Relaxed structures from a DFT study of one Y atom on free-standing monolayer h-BN with a four-atom hole (one N and its three neighbours)

They can include metastable forms and reference structures, such as a clean host or a free molecule. Learned potentials proposed many of the starting structures, and made any amorphous part.

A slab (B33N35Y, net moment 1 μB), relaxed in r2SCAN+rVV10:
69
Lattice="14.9964 0 0 -7.4982 12.9873 0 0 0 14" pbc="T T F"
N 4.987 0.006 6.735
N 10.005 0.006 6.742
N -5.017 12.975 6.66
N 5.014 12.975 6.675
N 7.496 0.006 6.76
B 3.71 0.721 6.767
B 6.241 0.729 6.773
B 8.751 0.729 6.776
B 11.283 0.72 6.775
N 6.244 2.172 6.845
N 8.748 2.172 6.847
N -1.248 10.822 6.821
N 1.243 10.822 6.825
B -2.497 11.548 6.789
B -0.002 11.548 6.793
B 2.492 11.548 6.797
N 3.739 2.16 6.923
N 11.253 2.16 6.928
B 4.989 2.886 6.934
B 7.496 2.896 6.898
B 10.003 2.886 6.936
B -1.251 9.378 6.922
B 1.246 9.378 6.926
N -3.73 10.822 6.871
N 3.725 10.822 6.883
B -4.994 11.55 6.908
B 4.989 11.55 6.922
N 4.996 4.331 7.041
N 7.496 4.338 7.006
N 9.995 4.331 7.042
N -2.499 8.656 6.996
N -0.003 8.652 6.965
N 2.494 8.656 7.002
B -3.749 9.386 6.999
B 3.744 9.386 7.008
B 2.483 2.846 7.12
B 12.507 2.848 7.125
N 2.495 4.31 7.144
N 12.496 4.311 7.147
B 3.744 5.046 7.103
B 11.246 5.047 7.103
B 6.246 5.063 7.061
B 8.745 5.063 7.061
N -1.252 6.483 7.104
N 1.246 6.483 7.104
N 3.746 6.494 7.114
N 6.248 6.509 7.134
N 8.743 6.51 7.133
N 11.244 6.495 7.111
B -2.501 7.212 7.075
B -0.003 7.208 7.06
B 2.496 7.212 7.078
B 4.997 7.231 7.132
B 9.994 7.232 7.127
N -5.003 8.679 7.118
N 4.997 8.679 7.127
Y 7.496 12.777 7.076
B -0.002 2.837 7.247
N -0.003 4.311 7.182
B -1.25 5.034 7.158
B 1.245 5.034 7.157
B 7.496 7.251 7.155
N 7.495 8.698 7.19
B 6.247 9.443 7.179
B 8.744 9.444 7.171
N -6.212 10.879 7.177
N 6.206 10.879 7.192
N 1.248 2.142 7.331
N 13.743 2.145 7.34

A slab (B33N35Y, net moment 1 μB), relaxed in r2SCAN+rVV10:
69
Lattice="14.9964 0 0 -7.4982 12.9873 0 0 0 14" pbc="T T F"
N 12.524 0.009 6.598
N -5.015 12.948 6.631
B 3.708 0.714 6.742
N 7.498 0.001 6.79
N 10.013 0.007 6.755
B 6.241 0.721 6.787
B 8.758 0.724 6.804
B 11.292 0.724 6.776
N 6.243 2.164 6.831
N 1.253 10.824 6.833
N 3.757 10.829 6.823
B 0 11.545 6.829
B 2.509 11.551 6.785
B 5.028 11.566 6.781
N -2.515 12.984 6.761
N 3.733 2.151 6.854
N 8.752 2.166 6.88
B 4.986 2.878 6.877
B 7.497 2.886 6.902
N 2.504 8.66 6.935
B 1.253 9.38 6.917
B 3.76 9.388 6.906
N -1.254 10.823 6.892
N 6.266 10.857 6.882
B -2.507 11.546 6.871
Y 14.887 0.052 7.003
N 11.261 2.156 6.994
B 2.465 2.839 6.993
B 10.006 2.88 6.994
N 2.489 4.307 7.022
N 4.994 4.324 6.951
N 7.497 4.329 6.997
B 3.74 5.04 6.988
B 6.245 5.052 6.998
N 3.75 6.492 7
N 6.25 6.499 7.047
B 2.5 7.214 6.998
B 5.003 7.227 7.011
N 0 8.657 6.994
N 5.012 8.676 6.977
B -1.251 9.38 6.994
B 6.271 9.431 7.004
N -3.756 10.826 6.994
B -5.025 11.559 6.996
N 1.227 2.13 7.117
N 9.998 4.323 7.109
B 1.247 5.036 7.089
B 8.746 5.05 7.09
N 1.249 6.488 7.059
B 0 7.211 7.073
B 7.497 7.229 7.119
N -2.503 8.661 7.095
N 7.501 8.678 7.142
B -3.755 9.384 7.118
B -0.004 2.848 7.212
B 12.514 2.846 7.216
N -0.003 4.318 7.168
N 12.497 4.311 7.237
B -1.252 5.038 7.206
B 11.249 5.041 7.186
N -1.25 6.488 7.157
N 8.745 6.497 7.162
N 11.245 6.492 7.199
B -2.501 7.213 7.159
B 9.993 7.221 7.203
N -5.005 8.672 7.23
B 8.734 9.418 7.251
N 13.751 2.138 7.402
N -6.224 10.857 7.364
